Relaxed point defects in As2Ga4O9 (Cccm)

Each is one defect in a periodic cell, named by the atoms that it adds and removes. Nearby atoms may have rearranged, and its site needn't be the most stable one. Unless it was free, the lattice is the bulk crystal's, which may come from another functional.

N in place of one O atom (As8Ga16NO35, charge -1), loosely relaxed in r2SCAN:
60
Lattice="5.7194 5.416 -5.7976 5.7194 -5.416 -5.7976 -5.7194 5.416 -5.7976" pbc="T T T"
Ga 5.723 5.401 -15.937
O 5.624 4.097 -14.484
Ga 2.915 4.546 -14.491
O 5.715 1.985 -13.03
O 3.768 5.377 -13.027
O 8.558 2.717 -11.732
O 4.426 0.084 -11.585
Ga 8.664 0.884 -11.601
As 4.781 2.699 -11.578
O 5.825 4.123 -11.585
O 1.302 5.377 -11.608
Ga 2.928 6.296 -11.598
O 2.85 8.126 -11.609
O 0.101 9.505 -11.579
As 0.927 2.732 -11.497
N -0.046 3.441 -10.154
O 1.96 -0.024 -10.141
Ga 5.723 0.006 -10.142
O 9.483 0.021 -10.13
O 5.744 1.994 -10.145
Ga -0.004 5.362 -10.14
O 3.769 5.431 -10.136
O 0.007 7.373 -10.14
As -0.933 2.726 -8.761
O 2.889 2.716 -8.772
As 4.783 -2.682 -8.672
O 4.42 -0.05 -8.7
O 7.016 0.086 -8.693
Ga 2.785 0.883 -8.703
O 0.12 1.271 -8.693
As 6.668 2.7 -8.674
O 5.619 4.121 -8.691
Ga 2.911 4.551 -8.697
O -1.296 5.385 -8.664
O 1.314 5.545 -8.675
As 0.95 8.084 -8.683
O 5.692 -1.962 -7.268
O 5.708 1.987 -7.258
Ga -0.001 0.009 -7.245
O 1.955 0.024 -7.237
Ga 5.718 -0.002 -7.242
O 0.074 3.447 -7.219
O -3.762 5.401 -7.247
Ga 0.008 5.406 -7.234
O 3.771 5.386 -7.238
O 5.609 -4.148 -5.794
Ga 2.814 -0.863 -5.804
O 4.403 0.147 -5.81
O -0.104 1.308 -5.789
As 0.951 2.735 -5.786
As 4.769 2.665 -5.77
Ga -2.91 4.54 -5.798
O 1.311 5.37 -5.781
Ga 0.003 0.014 -4.34
O 1.96 -0.027 -4.335
O -0.004 3.449 -4.343
O 2.864 2.714 -3.01
Ga 2.794 0.88 -2.891
O 0.116 1.303 -2.884
Ga 0.009 -0.004 -1.43

N in place of one O atom (As8Ga16NO35, charge +1, atomic moments summing to 1.3 μB), loosely relaxed in r2SCAN:
60
Lattice="5.7194 5.416 -5.7976 5.7194 -5.416 -5.7976 -5.7194 5.416 -5.7976" pbc="T T T"
As 6.677 2.69 -14.471
O 5.642 4.111 -14.522
O 5.692 1.981 -13.069
O 3.77 5.303 -13.066
Ga 5.728 5.39 -13.05
O 4.437 0.144 -11.597
Ga 8.641 0.879 -11.598
As 0.949 2.724 -11.599
As 4.772 2.69 -11.598
O 5.836 4.091 -11.598
O 1.283 5.271 -11.597
Ga 2.945 6.053 -11.596
O 0.188 9.547 -11.597
O 9.497 0.021 -10.157
O 0.105 7.396 -10.189
Ga -0.008 0.024 -10.145
Ga 5.727 -0.002 -10.143
O 1.95 0.114 -10.129
O 5.695 1.981 -10.128
O 0.03 3.432 -10.127
O 3.77 5.295 -10.13
Ga -0.006 5.416 -10.143
Ga 5.729 5.389 -10.145
Ga 8.633 -0.897 -8.767
As 4.761 -2.692 -8.674
O 4.42 -0.067 -8.693
O 7.019 0.064 -8.704
O 0.077 1.304 -8.673
As -0.959 2.724 -8.726
As 6.68 2.688 -8.723
O 5.646 4.11 -8.673
O -1.299 5.348 -8.705
O 1.3 5.48 -8.692
Ga 2.806 0.894 -8.629
Ga 2.914 4.518 -8.628
O 2.86 2.706 -8.434
O 5.746 -1.984 -7.27
Ga 5.712 0 -7.253
Ga 0.007 5.414 -7.253
O -3.768 5.529 -7.268
O 1.942 -0.024 -7.24
O 5.824 1.98 -7.209
O -0.107 3.433 -7.207
O 3.779 5.437 -7.24
O 5.604 -4.093 -5.8
O 2.862 -2.71 -5.804
Ga 2.799 -0.882 -5.8
O 4.424 0.078 -5.799
O -0.187 1.282 -5.799
N -2.858 2.707 -5.797
As 0.9 2.702 -5.801
As 4.819 2.712 -5.8
Ga -2.943 4.776 -5.799
O 1.296 5.336 -5.8
O 1.942 -0.023 -4.36
O -0.103 3.433 -4.391
O 2.859 2.707 -3.156
Ga 2.808 0.895 -2.97
O 0.076 1.303 -2.926
Ga -0.007 0.024 -1.454

N in place of one O atom (As8Ga16NO35, atomic moments summing to 0.7 μB), relaxed in r2SCAN:
60
Lattice="5.7194 5.416 -5.7976 5.7194 -5.416 -5.7976 -5.7194 5.416 -5.7976" pbc="T T T"
Ga 5.722 5.407 -15.934
O 5.62 4.105 -14.485
Ga 2.918 4.547 -14.495
O 5.725 1.991 -13.027
O 3.774 5.377 -13.031
Ga 5.721 5.403 -13.029
O 4.425 0.084 -11.586
Ga 8.654 0.87 -11.594
As 0.928 2.711 -11.589
As 4.777 2.694 -11.576
O 5.831 4.112 -11.576
O 1.305 5.381 -11.605
Ga 2.932 6.302 -11.61
O 0.102 9.521 -11.584
O 1.953 -0.023 -10.143
Ga 5.721 0.005 -10.14
O 9.492 0.023 -10.13
O 5.731 1.987 -10.139
N 0.031 3.454 -10.13
Ga 0.006 5.421 -10.141
O 3.769 5.445 -10.138
O 0.016 7.396 -10.142
O 2.814 2.715 -8.792
As 4.773 -2.691 -8.68
O 4.421 -0.067 -8.69
O 7.013 0.081 -8.692
Ga 2.787 0.869 -8.7
O 0.127 1.274 -8.667
As -0.894 2.719 -8.686
As 6.664 2.694 -8.673
O 5.61 4.115 -8.69
Ga 2.921 4.554 -8.704
O -1.295 5.375 -8.676
O 1.307 5.522 -8.679
As 0.951 8.104 -8.681
O 5.685 1.99 -7.257
O 5.718 -1.973 -7.248
O 1.957 0.009 -7.234
Ga 5.723 0.01 -7.239
O 0.033 3.443 -7.245
O -3.771 5.437 -7.241
Ga -0.001 5.427 -7.237
O 3.767 5.383 -7.237
Ga 5.72 5.407 -7.238
O 2.899 -2.704 -5.862
O -2.853 2.718 -5.888
O 5.6 -4.132 -5.801
Ga 2.799 -0.867 -5.791
O 4.417 0.092 -5.793
O -0.102 1.306 -5.788
As 0.946 2.724 -5.769
As 4.769 2.689 -5.77
Ga -2.915 4.549 -5.809
O 1.303 5.347 -5.788
Ga 0 0.005 -4.337
O 1.951 -0.016 -4.334
O -0.018 3.438 -4.346
O 2.854 2.716 -3.031
Ga 2.797 0.885 -2.898
O 0.101 1.305 -2.885

N in place of one O atom (As8Ga16NO35, charge +3), loosely relaxed in r2SCAN:
60
Lattice="5.7194 5.416 -5.7976 5.7194 -5.416 -5.7976 -5.7194 5.416 -5.7976" pbc="T T T"
O 5.583 4.092 -14.547
Ga 2.938 4.688 -14.471
O 2.603 2.835 -13.971
O 5.768 1.946 -13.097
Ga 5.773 5.33 -13.03
O 3.789 5.414 -12.998
As 1.544 3.014 -12.298
O 1.36 4.971 -11.724
O 4.41 0.077 -11.647
Ga 8.668 0.784 -11.567
As 4.845 2.655 -11.628
O 5.938 4.058 -11.587
O 0.066 9.657 -11.59
Ga 2.955 6.275 -11.544
O 2.809 8.105 -11.424
O -0.167 1.911 -11.121
N -0.926 2.896 -10.523
Ga 5.716 -0.007 -10.219
O 5.749 1.962 -10.176
Ga -0.066 5.285 -10.197
Ga 5.712 5.394 -10.164
O 0.079 7.331 -10.218
Ga 0.052 0.12 -10.117
O 1.947 0.086 -10.14
O 9.522 0.065 -10.106
O 3.762 5.329 -10.146
O 4.425 -0.059 -8.767
O 7.028 0.161 -8.751
O 1.215 5.229 -8.823
O -1.363 5.357 -8.753
As 0.948 8.116 -8.779
Ga 2.812 0.896 -8.683
As 6.705 2.662 -8.73
O 5.643 4.085 -8.715
Ga 2.927 4.478 -8.686
O 0.078 1.294 -8.58
As -1.235 2.46 -8.451
O 2.953 2.687 -8.363
O 5.782 -1.946 -7.444
Ga 5.682 0.03 -7.353
O 2.001 -0.118 -7.274
Ga -0.033 5.373 -7.322
Ga 5.691 5.372 -7.326
O 3.784 5.558 -7.285
O 5.868 1.984 -7.194
O -0.139 3.416 -7.243
O -3.847 5.567 -7.13
O 4.484 0.142 -5.855
As 0.915 2.693 -5.91
O 1.311 5.386 -5.871
O -0.11 1.256 -5.81
As 4.838 2.703 -5.822
Ga 2.842 -0.707 -5.746
Ga -2.939 4.552 -5.737
O 3.404 -2.608 -5.358
O 0.071 3.436 -4.41
O 1.963 0.114 -4.336
As -0.926 2.729 -3.034
O 0.107 1.29 -2.927
Ga 2.748 0.864 -2.82

N in place of one O atom (As8Ga16NO35, charge +2, atomic moments summing to 0.8 μB), loosely relaxed in r2SCAN:
60
Lattice="5.7194 5.416 -5.7976 5.7194 -5.416 -5.7976 -5.7194 5.416 -5.7976" pbc="T T T"
O 5.624 4.203 -14.463
Ga 2.988 4.534 -14.527
As 6.687 2.809 -14.403
O 5.704 2.017 -13.036
O 3.762 5.405 -13.025
O 8.41 2.537 -11.902
As 0.987 2.755 -11.671
Ga 8.627 0.751 -11.636
As 4.79 2.718 -11.559
O 5.918 4.134 -11.593
Ga 2.97 6.346 -11.596
O 0.178 9.572 -11.576
O 4.405 0.162 -11.544
O 1.234 5.463 -11.547
N -0.443 3.582 -10.506
O 9.531 0.011 -10.168
O 3.762 5.418 -10.159
O 1.96 0 -10.102
Ga 5.723 0.017 -10.126
Ga 0.025 0.102 -10.139
O 5.767 1.994 -10.143
O 0.024 7.477 -10.106
Ga 0.205 5.594 -9.97
O 2.847 2.672 -8.844
As 4.793 -2.66 -8.679
O 7.101 0.132 -8.739
Ga 2.838 0.861 -8.67
O 0.018 1.451 -8.71
As 6.663 2.704 -8.659
O 5.613 4.115 -8.696
Ga 3.017 4.473 -8.694
O -1.231 5.413 -8.703
O 4.476 -0.083 -8.591
As -1.139 2.791 -8.559
O 1.386 5.426 -8.585
O 5.935 -1.955 -7.366
Ga 5.894 0.008 -7.313
Ga -0.013 0.101 -7.25
O -3.732 5.469 -7.255
O 1.974 0.03 -7.203
O 5.645 1.973 -7.211
O -0.109 3.48 -7.216
O 3.823 5.279 -7.21
Ga -0.015 5.447 -7.186
O -2.838 2.749 -5.955
O 5.64 -4.071 -5.841
Ga 2.392 -1.14 -5.775
O -0.122 1.337 -5.784
As 0.928 2.777 -5.783
As 4.805 2.808 -5.757
Ga -2.927 4.583 -5.789
O 1.277 5.247 -5.776
O 4.491 -1.001 -5.399
O -0.041 3.459 -4.352
Ga -0.015 0.038 -4.337
O 1.955 -0.038 -4.335
O 2.889 2.717 -3.086
Ga 2.823 0.897 -2.928
O 0.094 1.315 -2.906
Ga 0.045 0.018 -1.462
